Relaxed crystal structures

Bi2InNbO7 (Imma), relaxed in r2SCAN:
{"group": "Imma", "cell": {"a": 7.479, "b": 7.578, "c": 10.682}, "sites": [["Bi", "4a", 0, 0, 0], ["Bi", "4c", 0.25, 0.25, 0.25], ["In", "4d", 0.25, 0.25, 0.75], ["Nb", "4b", 0, 0, 0.5], ["O", "4e", 0, 0.25, 0.1295], ["O", "4e", 0, 0.25, 0.4518], ["O", "4e", 0, 0.25, 0.8492], ["O", "16j", 0.1955, 0.0259, 0.6256]]}

Bi8CoIn3Nb4O28 (P2), relaxed in r2SCAN:
{"group": "P2", "cell": {"a": 7.524, "b": 7.858, "c": 10.473, "beta": 90.89}, "sites": [["Bi", "1a", 0, 0, 0], ["Bi", "1b", 0, 0.5169, 0.5], ["Bi", "1c", 0.5, 0.0204, 0], ["Bi", "1d", 0.5, 0.5144, 0.5], ["Bi", "2e", 0.2409, 0.3625, 0.7955], ["Bi", "2e", 0.2619, 0.8534, 0.7133], ["Co", "1a", 0, 0.589, 0], ["In", "1b", 0, 0.0893, 0.5], ["In", "1c", 0.5, 0.5917, 0], ["In", "1d", 0.5, 0.0879, 0.5], ["Nb", "2e", 0.2443, 0.8136, 0.2594], ["Nb", "2e", 0.2474, 0.3236, 0.2332], ["O", "2e", 0.0538, 0.8916, 0.3602], ["O", "2e", 0.0606, 0.3048, 0.3733], ["O", "2e", 0.0738, 0.7747, 0.1109], ["O", "2e", 0.0802, 0.4166, 0.1163], ["O", "2e", 0.2302, 0.5818, 0.9168], ["O", "2e", 0.2379, 0.0945, 0.1807], ["O", "2e", 0.2476, 0.0138, 0.8746], ["O", "2e", 0.2497, 0.5901, 0.3169], ["O", "2e", 0.2512, 0.0726, 0.5909], ["O", "2e", 0.2534, 0.5123, 0.6271], ["O", "2e", 0.4211, 0.3011, 0.3831], ["O", "2e", 0.4371, 0.806, 0.1199], ["O", "2e", 0.4447, 0.8897, 0.3619], ["O", "2e", 0.4641, 0.3941, 0.1421]]}

Bi8In4Nb3TcO28 (P1), relaxed in r2SCAN:
{"group": "P1", "cell": {"a": 7.582, "b": 7.658, "c": 10.893, "alpha": 89.86, "beta": 90.38, "gamma": 89.97}, "sites": [["Bi", "1a", 0, 0, 0], ["Bi", "1a", -0.0137, 0.4875, -0.0326], ["Bi", "1a", 0.8033, 0.2564, 0.7151], ["Bi", "1a", 0.3164, 0.2109, 0.7614], ["Bi", "1a", 0.4916, 0.4399, 0.4599], ["Bi", "1a", 0.5685, -0.072, 0.5037], ["Bi", "1a", 0.3011, 0.7662, 0.2133], ["Bi", "1a", 0.8087, 0.7122, 0.257], ["In", "1a", 0.779, 0.2101, 0.2275], ["In", "1a", 0.2869, 0.2154, 0.2219], ["In", "1a", 0.2835, 0.707, 0.7261], ["In", "1a", 0.7912, 0.7093, 0.725], ["Tc", "1a", 0.5179, 0.4518, 0.9801], ["Nb", "1a", 0.542, -0.0569, -0.0355], ["Nb", "1a", 0.0407, -0.0354, 0.4717], ["Nb", "1a", 0.0364, 0.4624, 0.4703], ["O", "1a", 0.0441, 0.2525, 0.8734], ["O", "1a", 0.0472, 0.769, 0.1309], ["O", "1a", 0.5225, 0.708, 0.0199], ["O", "1a", 0.5043, 0.2053, 0.9174], ["O", "1a", 0.0343, 0.1989, 0.1395], ["O", "1a", 0.0382, 0.6756, 0.8159], ["O", "1a", 0.38, 0.4879, 0.8352], ["O", "1a", 0.7185, 0.4135, 0.0796], ["O", "1a", 0.2375, 0.4167, 0.3569], ["O", "1a", 0.8503, 0.486, 0.6], ["O", "1a", 0.3444, 0.4287, 0.092], ["O", "1a", 0.7402, 0.4763, 0.8457], ["O", "1a", 0.2241, 0.51, 0.5858], ["O", "1a", 0.8618, 0.4305, 0.3341], ["O", "1a", 0.5584, 0.7015, 0.3762], ["O", "1a", 0.5456, 0.2172, 0.6349], ["O", "1a", 0.0199, 0.2078, 0.5073], ["O", "1a", 0.0114, 0.7071, 0.4082], ["O", "1a", 0.5364, 0.7273, 0.641], ["O", "1a", 0.5336, 0.2422, 0.3128], ["O", "1a", 0.8247, -0.0189, 0.3466], ["O", "1a", 0.1982, 0.9039, 0.5949], ["O", "1a", 0.7333, 0.9137, 0.8549], ["O", "1a", 0.3675, -0.0042, 0.109], ["O", "1a", 0.8322, 0.9075, 0.585], ["O", "1a", 0.2172, -0.0165, 0.3404], ["O", "1a", 0.7372, 0.0177, 0.0831], ["O", "1a", 0.3516, 0.9289, 0.8428]]}

Bi8In3Nb4WO28 (P1), relaxed in r2SCAN:
{"group": "P1", "cell": {"a": 7.562, "b": 7.645, "c": 10.877, "alpha": 90.24, "beta": 90.39, "gamma": 90.17}, "sites": [["Bi", "1a", 0, 0, 0], ["Bi", "1a", 0.0715, 0.4952, 0.0465], ["Bi", "1a", 0.795, 0.3233, 0.7681], ["Bi", "1a", 0.3111, 0.2839, 0.7989], ["Bi", "1a", 0.489, 0.5292, 0.5288], ["Bi", "1a", 0.5079, -0.0052, 0.5516], ["Bi", "1a", 0.2937, 0.8239, 0.2659], ["Bi", "1a", 0.8089, 0.7726, 0.2929], ["W", "1a", 0.7804, 0.2632, 0.2646], ["In", "1a", 0.2881, 0.2691, 0.2705], ["In", "1a", 0.2805, 0.7619, 0.7721], ["In", "1a", 0.7916, 0.7735, 0.7674], ["Nb", "1a", 0.5445, 0.5175, 0.0196], ["Nb", "1a", 0.5332, 0.0147, 0.013], ["Nb", "1a", 0.0271, 0.0201, 0.5189], ["Nb", "1a", 0.0339, 0.5124, 0.507], ["O", "1a", 0.0576, 0.2701, 0.9223], ["O", "1a", 0.0325, 0.7843, 0.1703], ["O", "1a", 0.54, 0.7661, 0.0532], ["O", "1a", 0.5244, 0.2695, 0.9404], ["O", "1a", 0.0213, 0.2936, 0.1927], ["O", "1a", 0.0373, 0.7931, 0.8603], ["O", "1a", 0.3289, 0.5439, 0.8951], ["O", "1a", 0.7114, 0.4477, 0.1406], ["O", "1a", 0.2481, 0.471, 0.4048], ["O", "1a", 0.8716, 0.552, 0.6491], ["O", "1a", 0.3303, 0.4642, 0.1321], ["O", "1a", 0.7212, 0.5485, 0.8808], ["O", "1a", 0.2488, 0.5554, 0.6366], ["O", "1a", 0.8539, 0.4731, 0.3739], ["O", "1a", 0.5216, 0.79, 0.421], ["O", "1a", 0.5473, 0.3106, 0.6733], ["O", "1a", 0.0291, 0.2611, 0.5539], ["O", "1a", 0.0096, 0.7657, 0.4398], ["O", "1a", 0.5369, 0.7725, 0.6787], ["O", "1a", 0.5626, 0.2713, 0.3356], ["O", "1a", 0.8623, 0.0622, 0.3661], ["O", "1a", 0.2338, 0.9554, 0.6238], ["O", "1a", 0.7493, 0.9857, 0.8995], ["O", "1a", 0.3534, 0.0499, 0.1497], ["O", "1a", 0.8405, 0.9663, 0.6255], ["O", "1a", 0.2359, 0.0448, 0.3858], ["O", "1a", 0.7275, 0.0866, 0.1378], ["O", "1a", 0.358, 0.9833, 0.8851]]}

Bi8In3Nb4MoO28 (P1), relaxed in r2SCAN:
{"group": "P1", "cell": {"a": 7.648, "b": 7.689, "c": 10.793, "alpha": 90.27, "beta": 90.43, "gamma": 90.09}, "sites": [["Bi", "1a", 0, 0, 0], ["Bi", "1a", -0.0792, 0.4989, 0.042], ["Bi", "1a", 0.687, 0.2217, 0.788], ["Bi", "1a", 0.1883, 0.3429, 0.7541], ["Bi", "1a", 0.4912, 0.566, 0.5414], ["Bi", "1a", 0.4233, 0.0673, 0.4979], ["Bi", "1a", 0.2303, 0.7255, 0.2554], ["Bi", "1a", 0.7317, 0.8396, 0.2875], ["Mo", "1a", 0.7132, 0.2826, 0.2683], ["In", "1a", 0.2111, 0.2819, 0.2719], ["In", "1a", 0.2097, 0.7864, 0.7718], ["In", "1a", 0.7104, 0.7776, 0.7696], ["Nb", "1a", 0.4682, 0.5146, 0.0083], ["Nb", "1a", 0.456, 0.0169, 0.0357], ["Nb", "1a", -0.0361, 0.0506, 0.5328], ["Nb", "1a", -0.0488, 0.5497, 0.5053], ["O", "1a", -0.0732, 0.2352, 0.893], ["O", "1a", -0.0125, 0.7353, 0.1529], ["O", "1a", 0.4578, 0.7742, 0.0732], ["O", "1a", 0.4684, 0.2721, 0.9653], ["O", "1a", -0.0387, 0.3025, 0.1834], ["O", "1a", -0.0435, 0.8022, 0.8591], ["O", "1a", 0.275, 0.5531, 0.8873], ["O", "1a", 0.6652, 0.4717, 0.1325], ["O", "1a", 0.1559, 0.5186, 0.3898], ["O", "1a", 0.7521, 0.5864, 0.6254], ["O", "1a", 0.2954, 0.4923, 0.1523], ["O", "1a", 0.6517, 0.5744, 0.8999], ["O", "1a", 0.1236, 0.5756, 0.6516], ["O", "1a", 0.7871, 0.4732, 0.3884], ["O", "1a", 0.4931, 0.8275, 0.3936], ["O", "1a", 0.4257, 0.3312, 0.6506], ["O", "1a", -0.0314, 0.2931, 0.5715], ["O", "1a", -0.0604, 0.7949, 0.4598], ["O", "1a", 0.4553, 0.7588, 0.6825], ["O", "1a", 0.4699, 0.2604, 0.3574], ["O", "1a", 0.793, 0.0811, 0.3844], ["O", "1a", 0.1441, 0.9857, 0.6415], ["O", "1a", 0.622, 0.9882, 0.887], ["O", "1a", 0.2723, 0.0774, 0.1431], ["O", "1a", 0.7718, 1.0122, 0.6521], ["O", "1a", 0.1671, 0.0862, 0.4098], ["O", "1a", 0.6479, 0.062, 0.1547], ["O", "1a", 0.2528, 0.9811, 0.911]]}

Bi8CuIn3Nb4O28 (P1), relaxed in r2SCAN:
{"group": "P1", "cell": {"a": 7.553, "b": 7.89, "c": 10.506, "alpha": 90.05, "beta": 90.43, "gamma": 90.21}, "sites": [["Bi", "1a", 0, 0, 0], ["Bi", "1a", -0.0225, 0.4912, 0.0803], ["Bi", "1a", 0.7523, 0.3389, 0.7855], ["Bi", "1a", 0.2519, 0.3399, 0.7866], ["Bi", "1a", 0.5122, 0.492, 0.4919], ["Bi", "1a", 0.4923, -0.0013, 0.5736], ["Bi", "1a", 0.2509, 0.8348, 0.2856], ["Bi", "1a", 0.7509, 0.8516, 0.2872], ["Cu", "1a", 0.7553, 0.2636, 0.2866], ["In", "1a", 0.2535, 0.2638, 0.2863], ["In", "1a", 0.2537, 0.7668, 0.7862], ["In", "1a", 0.7542, 0.7648, 0.7871], ["Nb", "1a", 0.5006, 0.5328, 0.052], ["Nb", "1a", 0.5049, 0.0404, 0.0263], ["Nb", "1a", 0.0006, 0.0398, 0.5466], ["Nb", "1a", 0.0035, 0.5325, 0.521], ["O", "1a", -0.0008, 0.3397, 0.9131], ["O", "1a", -0.0052, 0.8412, 0.1619], ["O", "1a", 0.5126, 0.7596, 0.1039], ["O", "1a", 0.5027, 0.2637, 0.9713], ["O", "1a", -0.0073, 0.2727, 0.2011], ["O", "1a", 0.0057, 0.7829, 0.8774], ["O", "1a", 0.3346, 0.5532, 0.9028], ["O", "1a", 0.6944, 0.445, 0.1571], ["O", "1a", 0.216, 0.4614, 0.4289], ["O", "1a", 0.8158, 0.55, 0.6609], ["O", "1a", 0.3053, 0.4617, 0.1508], ["O", "1a", 0.6949, 0.5501, 0.9106], ["O", "1a", 0.1744, 0.5529, 0.6722], ["O", "1a", 0.8292, 0.4437, 0.409], ["O", "1a", 0.4969, 0.8394, 0.4119], ["O", "1a", 0.4955, 0.3421, 0.6594], ["O", "1a", 0.0063, 0.2629, 0.6028], ["O", "1a", -0.0019, 0.7592, 0.4691], ["O", "1a", 0.5045, 0.7822, 0.6961], ["O", "1a", 0.5174, 0.2755, 0.3699], ["O", "1a", 0.8239, 0.0701, 0.4022], ["O", "1a", 0.2046, 0.964, 0.6459], ["O", "1a", 0.7081, 0.964, 0.9297], ["O", "1a", 0.3219, 0.0489, 0.1671], ["O", "1a", 0.8153, 0.9605, 0.6502], ["O", "1a", 0.1861, 0.0492, 0.4033], ["O", "1a", 0.6843, 0.0701, 0.1739], ["O", "1a", 0.3189, 0.9627, 0.9202]]}

Bi8NiIn3Nb4O28 (P1), relaxed in r2SCAN:
{"group": "P1", "cell": {"a": 7.547, "b": 7.885, "c": 10.538, "alpha": 89.89, "beta": 90.28, "gamma": 89.88}, "sites": [["Bi", "1a", 0, 0, 0], ["Bi", "1a", -0.0496, 0.4936, 0.0772], ["Bi", "1a", 0.7312, 0.3398, 0.7861], ["Bi", "1a", 0.2313, 0.3414, 0.7844], ["Bi", "1a", 0.5074, 0.494, 0.4923], ["Bi", "1a", 0.4835, -0.0006, 0.5723], ["Bi", "1a", 0.2316, 0.8363, 0.2847], ["Bi", "1a", 0.7317, 0.8504, 0.2847], ["Ni", "1a", 0.7283, 0.262, 0.2864], ["In", "1a", 0.2278, 0.2675, 0.2839], ["In", "1a", 0.2303, 0.7688, 0.7849], ["In", "1a", 0.731, 0.7657, 0.7848], ["Nb", "1a", 0.475, 0.5343, 0.0507], ["Nb", "1a", 0.4858, 0.0411, 0.025], ["Nb", "1a", -0.0195, 0.0409, 0.5447], ["Nb", "1a", -0.0164, 0.5346, 0.5196], ["O", "1a", -0.0157, 0.3403, 0.9121], ["O", "1a", -0.0149, 0.8355, 0.1594], ["O", "1a", 0.4833, 0.7615, 0.102], ["O", "1a", 0.4775, 0.2649, 0.9696], ["O", "1a", -0.0382, 0.2806, 0.2041], ["O", "1a", -0.0198, 0.7856, 0.8761], ["O", "1a", 0.3144, 0.5545, 0.8974], ["O", "1a", 0.6646, 0.448, 0.1555], ["O", "1a", 0.1804, 0.4619, 0.4226], ["O", "1a", 0.7883, 0.5515, 0.6614], ["O", "1a", 0.2746, 0.4646, 0.146], ["O", "1a", 0.6743, 0.5512, 0.9111], ["O", "1a", 0.148, 0.5548, 0.6707], ["O", "1a", 0.7905, 0.4491, 0.4177], ["O", "1a", 0.4874, 0.842, 0.4102], ["O", "1a", 0.4817, 0.3388, 0.6563], ["O", "1a", -0.0185, 0.2637, 0.6006], ["O", "1a", -0.0247, 0.7617, 0.4674], ["O", "1a", 0.4791, 0.7829, 0.6932], ["O", "1a", 0.4949, 0.2815, 0.3636], ["O", "1a", 0.8016, 0.0696, 0.3966], ["O", "1a", 0.1709, 0.9646, 0.6488], ["O", "1a", 0.6638, 0.9635, 0.9167], ["O", "1a", 0.2893, 0.0523, 0.1651], ["O", "1a", 0.7788, 0.963, 0.6411], ["O", "1a", 0.1621, 0.0523, 0.4029], ["O", "1a", 0.6546, 0.0658, 0.1695], ["O", "1a", 0.2784, 0.9643, 0.9255]]}

Bi8In4CrNb3O28 (P1), relaxed in r2SCAN:
{"group": "P1", "cell": {"a": 7.568, "b": 7.635, "c": 10.921, "alpha": 89.67, "beta": 90.14, "gamma": 90.64}, "sites": [["Bi", "1a", 0, 0, 0], ["Bi", "1a", -0.0114, 0.4914, -0.0449], ["Bi", "1a", 0.7429, 0.213, 0.7514], ["Bi", "1a", 0.2638, 0.17, 0.7164], ["Bi", "1a", 0.5035, 0.5057, 0.4988], ["Bi", "1a", 0.4992, 0.0019, 0.449], ["Bi", "1a", 0.2454, 0.7196, 0.2481], ["Bi", "1a", 0.7442, 0.6656, 0.2036], ["In", "1a", 0.7757, 0.2234, 0.215], ["In", "1a", 0.2856, 0.226, 0.2173], ["In", "1a", 0.2766, 0.7222, 0.7156], ["In", "1a", 0.784, 0.724, 0.7212], ["Cr", "1a", 0.5161, 0.4667, 0.9534], ["Nb", "1a", 0.5225, -0.0401, -0.0325], ["Nb", "1a", 0.0107, -0.0255, 0.4614], ["Nb", "1a", 0.0225, 0.4719, 0.4638], ["O", "1a", -0.0183, 0.2286, 0.8729], ["O", "1a", -0.0135, 0.73, 0.1237], ["O", "1a", 0.5318, 0.7185, -0.0011], ["O", "1a", 0.5412, 0.2294, 0.8943], ["O", "1a", 0.0342, 0.2028, 0.1349], ["O", "1a", 0.0345, 0.6912, 0.8054], ["O", "1a", 0.3745, 0.5117, 0.8385], ["O", "1a", 0.7371, 0.4417, 0.0831], ["O", "1a", 0.2233, 0.4518, 0.3248], ["O", "1a", 0.8554, 0.5294, 0.5791], ["O", "1a", 0.3951, 0.4149, 0.0747], ["O", "1a", 0.7354, 0.507, 0.853], ["O", "1a", 0.2329, 0.5266, 0.5713], ["O", "1a", 0.8462, 0.456, 0.3263], ["O", "1a", 0.4814, 0.7304, 0.3711], ["O", "1a", 0.4943, 0.2238, 0.6175], ["O", "1a", 0.0408, 0.2287, 0.4978], ["O", "1a", 0.0539, 0.7312, 0.3989], ["O", "1a", 0.5335, 0.7026, 0.6363], ["O", "1a", 0.532, 0.2098, 0.3057], ["O", "1a", 0.8392, 0.0163, 0.3431], ["O", "1a", 0.2317, 0.9497, 0.5915], ["O", "1a", 0.7258, 0.9483, 0.8351], ["O", "1a", 0.3556, 0.0271, 0.0825], ["O", "1a", 0.8642, 0.9224, 0.5908], ["O", "1a", 0.2416, 0.0089, 0.3474], ["O", "1a", 0.7311, 0.0231, 0.0744], ["O", "1a", 0.3481, 0.9467, 0.8291]]}

Bi8In4Nb3ReO28 (P1), relaxed in r2SCAN:
{"group": "P1", "cell": {"a": 7.628, "b": 7.778, "c": 10.67, "alpha": 89.96, "beta": 89.84, "gamma": 89.61}, "sites": [["Bi", "1a", 0, 0, 0], ["Bi", "1a", 0.0044, 0.4911, -0.0638], ["Bi", "1a", 0.7567, 0.1698, 0.7244], ["Bi", "1a", 0.2663, 0.1645, 0.716], ["Bi", "1a", 0.5104, 0.4999, 0.4986], ["Bi", "1a", 0.4919, -0.0011, 0.4364], ["Bi", "1a", 0.2653, 0.6681, 0.2134], ["Bi", "1a", 0.7678, 0.664, 0.2189], ["In", "1a", 0.7657, 0.2284, 0.216], ["In", "1a", 0.2696, 0.2283, 0.2148], ["In", "1a", 0.2744, 0.7261, 0.7152], ["In", "1a", 0.7775, 0.728, 0.7162], ["Re", "1a", 0.5198, 0.4747, 0.9572], ["Nb", "1a", 0.5168, -0.0295, -0.0288], ["Nb", "1a", 0.0135, -0.0368, 0.4568], ["Nb", "1a", 0.0215, 0.4645, 0.4723], ["O", "1a", -0.0018, 0.1728, 0.8455], ["O", "1a", 0.0061, 0.6609, 0.0965], ["O", "1a", 0.5159, 0.7297, 0.0081], ["O", "1a", 0.5317, 0.2304, 0.8975], ["O", "1a", 0.0199, 0.2152, 0.1245], ["O", "1a", 0.0282, 0.7037, 0.807], ["O", "1a", 0.3523, 0.5105, 0.835], ["O", "1a", 0.6987, 0.4471, 0.0986], ["O", "1a", 0.1993, 0.449, 0.3228], ["O", "1a", 0.8476, 0.532, 0.5862], ["O", "1a", 0.3488, 0.4476, 0.0909], ["O", "1a", 0.7315, 0.5205, 0.8591], ["O", "1a", 0.2323, 0.5324, 0.5678], ["O", "1a", 0.8371, 0.4471, 0.3342], ["O", "1a", 0.5031, 0.6697, 0.3401], ["O", "1a", 0.5024, 0.1717, 0.5956], ["O", "1a", 0.0298, 0.2341, 0.5155], ["O", "1a", 0.0209, 0.7329, 0.402], ["O", "1a", 0.5284, 0.7101, 0.6282], ["O", "1a", 0.5186, 0.2132, 0.3079], ["O", "1a", 0.8414, 0.0327, 0.3442], ["O", "1a", 0.2123, 0.9434, 0.5948], ["O", "1a", 0.7071, 0.9423, 0.8312], ["O", "1a", 0.3414, 0.0347, 0.0837], ["O", "1a", 0.8494, 0.9487, 0.5994], ["O", "1a", 0.2259, 0.0271, 0.3541], ["O", "1a", 0.7251, 0.0268, 0.0747], ["O", "1a", 0.34, 0.9467, 0.8315]]}
